Relaxed crystal structures

WO3 (P6mm), relaxed in r2SCAN+D4:
{"group": "P6mm", "cell": {"a": 7.302, "c": 3.926}, "sites": [["W", "3c", 0.5, 0, 0.066], ["O", "3c", 0.5, 0, 0.5107], ["O", "6e", 0.2136, 0.7864, 0.0044]]}

WO2Cl2 (Imm2), relaxed in r2SCAN+D4:
{"group": "Imm2", "cell": {"a": 14.204, "b": 3.744, "c": 3.916}, "sites": [["W", "2a", 0, 0, 0], ["O", "2a", 0, 0, 0.4436], ["O", "2b", 0, 0.5, 0.9432], ["Cl", "4c", 0.1603, 0, 0.9192]]}

WOCl4 (P4), relaxed in r2SCAN+D4:
{"group": "P4", "cell": {"a": 6.555, "c": 3.901}, "sites": [["W", "1a", 0, 0, 0], ["O", "1a", 0, 0, 0.4433], ["Cl", "4d", 0.2974, 0.1787, 0.9257]]}

W2O5Cl2 (Cmm2), relaxed in r2SCAN+D4:
{"group": "Cmm2", "cell": {"a": 22.811, "b": 3.753, "c": 3.916}, "sites": [["W", "4d", 0.0822, 0, 0], ["O", "4d", 0.0819, 0, 0.4449], ["O", "4d", 0.0818, 0.5, 0.943], ["O", "2a", 0, 0, 0.9336], ["Cl", "4d", 0.1822, 0, 0.9257]]}

W2O5Cl2 (C2/m), relaxed in r2SCAN+D4:
{"group": "C2/m", "cell": {"a": 22.06, "b": 3.753, "c": 3.928, "beta": 100.43}, "sites": [["W", "4i", 0.0861, 0, 0.1618], ["O", "4i", 0.0857, 0, 0.6044], ["O", "4i", 0.0857, 0.5, 0.1041], ["O", "2a", 0, 0, 0], ["Cl", "4i", 0.1911, 0, 0.1913]]}

W2O5Cl2 (Cmm2), relaxed in r2SCAN+U+rVV10:
{"group": "Cmm2", "cell": {"a": 22.72, "b": 3.755, "c": 3.897}, "sites": [["W", "4d", 0.0826, 0, 0], ["O", "4d", 0.0823, 0, 0.4486], ["O", "4d", 0.0822, 0.5, 0.9453], ["O", "2a", 0, 0, 0.9359], ["Cl", "4d", 0.1832, 0, 0.9284]]}

WOCl3 (Imm2), relaxed in r2SCAN+D4:
{"group": "Imm2", "cell": {"a": 9.9, "b": 12.178, "c": 3.788}, "sites": [["W", "4c", 0.1509, 0, 0], ["O", "4c", 0.1383, 0, 0.4687], ["Cl", "4d", 0, 0.1576, 0.9593], ["Cl", "8e", 0.3181, 0.1297, 0.9575]]}

W2O3Cl6 (Cmm2), relaxed in r2SCAN+D4:
{"group": "Cmm2", "cell": {"a": 18.185, "b": 8.011, "c": 3.911}, "sites": [["W", "4d", 0.1027, 0, 0], ["O", "4d", 0.1025, 0, 0.4429], ["O", "2a", 0, 0, 0.9378], ["Cl", "4d", 0.2277, 0, 0.9283], ["Cl", "8f", 0.0985, 0.2839, 0.9221]]}
